Relaxed structures: Fm-3m HfC(100) on I-4 BAsO4(100)

6 cells of HfC(100) on 2 of BAsO4(100), with [001] along [010]; the film is strained by −2.1% and −4.0% in the plane and +1.1% along its normal. The learned potential PET-MAD placed the film on the substrate, for up to three pairs of terminations. DFT then relaxed up to 6 Å on each side of the interface, with the rest of the substrate held and the rest of the film rigid, and the same atoms of each slab alone.

The interface (18 As, 18 B, 30 C, 30 Hf and 72 O atoms), relaxed in r2SCAN+rVV10:
168
Lattice="4.4472 0 0 0 13.6092 0 0 0 46.08" pbc="T T F"
O 2.957 4.058 7.087
O 2.957 10.863 7.087
O 0.923 5.933 7.778
O 0.923 12.737 7.778
As 2.28 4.945 8.226
As 2.28 11.75 8.226
B 0.138 6.535 8.722
B 0.138 13.34 8.722
O 3.295 6.198 8.971
O 3.295 13.002 8.971
O 0.7 0.785 9.431
O 0.7 7.59 9.431
O 1.547 4.258 9.626
O 1.547 11.063 9.626
O 3.2 2.603 9.907
O 3.2 9.407 9.907
B 2.213 3.441 10.61
B 2.213 10.245 10.61
As 4.418 1.728 10.658
As 4.418 8.532 10.658
O 1.208 2.638 11.341
O 1.208 9.442 11.341
O 2.947 4.206 11.634
O 2.947 11.011 11.634
O 3.715 0.8 11.876
O 3.715 7.605 11.876
O 0.993 6.006 12.142
O 0.993 12.811 12.142
B 0 0 12.868
As 2.224 5.103 12.868
B 0 6.805 12.868
As 2.224 11.908 12.868
O 3.455 6.006 13.602
O 3.455 12.811 13.602
O 0.734 0.798 13.86
O 0.734 7.603 13.86
O 1.49 4.2 14.1
O 1.49 11.005 14.1
O 3.216 2.604 14.358
O 3.216 9.409 14.358
As 0 1.701 15.092
B 2.224 3.402 15.092
As 0 8.506 15.092
B 2.224 10.207 15.092
O 1.232 2.604 15.825
O 1.232 9.409 15.825
O 2.957 4.2 16.084
O 2.957 11.005 16.084
O 3.714 0.798 16.323
O 3.714 7.603 16.323
O 0.992 6.006 16.582
O 0.992 12.811 16.582
B 0 0 17.315
As 2.224 5.103 17.315
B 0 6.805 17.315
As 2.224 11.908 17.315
O 3.455 6.006 18.049
O 3.455 12.811 18.049
O 0.734 0.798 18.307
O 0.734 7.603 18.307
O 1.49 4.2 18.547
O 1.49 11.005 18.547
O 3.216 2.604 18.805
O 3.216 9.409 18.805
As 0 1.701 19.539
B 2.224 3.402 19.539
As 0 8.506 19.539
B 2.224 10.207 19.539
O 1.232 2.604 20.273
O 1.232 9.409 20.273
O 2.957 4.2 20.531
O 2.957 11.005 20.531
O 3.714 0.798 20.771
O 3.714 7.603 20.771
O 0.992 6.006 21.029
O 0.992 12.811 21.029
B 4.443 6.815 21.748
As 2.219 5.092 21.758
As 2.225 11.918 21.768
B 0.001 13.599 21.759
O 3.449 6.002 22.493
O 3.458 12.823 22.476
O 0.734 7.657 22.677
O 0.729 0.767 22.79
O 1.496 4.11 22.935
O 1.518 11.152 23.082
O 3.398 9.774 23.223
O 3.143 2.416 23.369
As 0.131 8.756 23.806
B 2.172 3.32 23.983
As 4.426 1.567 24.066
B 2.329 10.426 24.129
O 1.436 9.373 24.61
O 1.135 2.592 24.753
O 2.91 4.199 24.893
O 3.807 7.815 25.023
O 2.879 11.148 25.184
O 3.768 0.591 25.314
O 1.27 6.428 25.258
B 4.434 6.764 25.606
O 1.211 12.883 25.887
B 4.352 13.137 26.049
As 2.256 5.233 26.057
O 3.688 6.063 26.526
As 2.064 11.563 26.825
O 3.642 12.498 27.034
O 1.591 9.943 27.071
O 1.488 4.527 27.289
C 1.682 12.015 28.82
Hf 1.648 9.62 29.158
C 1.643 7.393 29.327
Hf 3.912 11.992 29.323
Hf 1.645 5.121 29.416
C 3.875 9.668 29.385
C 3.905 0.64 29.454
Hf 1.677 0.664 29.463
C 1.664 2.84 29.466
Hf 3.886 2.88 29.523
C 3.863 5.13 29.471
Hf 3.868 7.385 29.462
C 3.892 11.945 31.632
C 1.668 0.577 31.707
Hf 3.892 0.589 31.743
C 3.885 2.876 31.746
Hf 1.655 7.424 31.742
C 3.878 7.422 31.695
C 1.659 9.706 31.71
Hf 3.884 9.697 31.669
Hf 1.661 2.887 31.777
C 1.654 5.149 31.76
Hf 3.88 5.151 31.76
Hf 1.669 11.926 31.806
Hf 1.661 0.608 34.074
C 3.885 0.608 34.074
C 1.661 2.876 34.074
Hf 3.885 2.876 34.074
Hf 1.661 5.144 34.074
C 3.885 5.144 34.074
C 1.661 7.412 34.074
Hf 3.885 7.412 34.074
Hf 1.661 9.681 34.074
C 3.885 9.681 34.074
C 1.661 11.949 34.074
Hf 3.885 11.949 34.074
C 1.66 0.607 36.435
Hf 3.885 0.609 36.372
Hf 1.661 2.877 36.372
C 3.884 2.875 36.435
C 1.66 5.143 36.435
Hf 3.885 5.145 36.372
Hf 1.661 7.413 36.372
C 3.884 7.411 36.435
C 1.66 9.679 36.435
Hf 3.885 9.681 36.372
Hf 1.661 11.95 36.372
C 3.884 11.947 36.435
Hf 1.661 0.607 38.659
Hf 3.884 2.875 38.659
Hf 1.661 5.143 38.659
Hf 3.884 7.411 38.659
Hf 1.661 9.68 38.659
Hf 3.884 11.948 38.659
C 3.885 0.606 38.753
C 1.661 2.874 38.753
C 3.885 5.143 38.753
C 1.661 7.411 38.753
C 3.885 9.679 38.753
C 1.661 11.947 38.753

The strained slab of Fm-3m HfC(100) alone (30 C and 30 Hf atoms), relaxed in r2SCAN+rVV10:
60
Lattice="4.4472 0 0 0 13.6092 0 0 0 22.4" pbc="T T F"
C 3.76 0.887 6.493
C 1.536 3.155 6.493
C 3.76 5.424 6.493
C 1.536 7.692 6.493
C 3.76 9.96 6.493
C 1.536 12.228 6.493
Hf 1.536 0.887 6.589
Hf 3.76 3.155 6.589
Hf 1.536 5.424 6.589
Hf 3.76 7.692 6.589
Hf 1.536 9.96 6.589
Hf 3.76 12.228 6.589
C 1.536 0.887 8.835
C 3.76 3.156 8.835
C 1.536 5.424 8.835
C 3.76 7.692 8.835
C 1.536 9.96 8.835
C 3.76 12.228 8.835
Hf 3.76 0.887 8.886
Hf 1.536 3.156 8.886
Hf 3.76 5.424 8.886
Hf 1.536 7.692 8.886
Hf 3.76 9.96 8.886
Hf 1.536 12.228 8.886
Hf 1.536 0.888 11.2
C 3.76 0.888 11.2
C 1.536 3.156 11.2
Hf 3.76 3.156 11.2
Hf 1.536 5.424 11.2
C 3.76 5.424 11.2
C 1.536 7.692 11.2
Hf 3.76 7.692 11.2
Hf 1.536 9.96 11.2
C 3.76 9.96 11.2
C 1.536 12.229 11.2
Hf 3.76 12.229 11.2
Hf 3.76 0.888 13.498
Hf 1.537 3.156 13.498
Hf 3.76 5.425 13.498
Hf 1.537 7.693 13.498
Hf 3.76 9.961 13.498
Hf 1.537 12.229 13.498
C 1.535 0.886 13.561
C 3.759 3.155 13.561
C 1.535 5.423 13.561
C 3.759 7.691 13.561
C 1.535 9.959 13.561
C 3.759 12.227 13.561
Hf 1.536 0.887 15.784
Hf 3.76 3.155 15.784
Hf 1.536 5.423 15.784
Hf 3.76 7.691 15.784
Hf 1.536 9.959 15.784
Hf 3.76 12.228 15.784
C 3.76 0.886 15.879
C 1.537 3.154 15.879
C 3.76 5.423 15.879
C 1.537 7.691 15.879
C 3.76 9.959 15.879
C 1.537 12.227 15.879
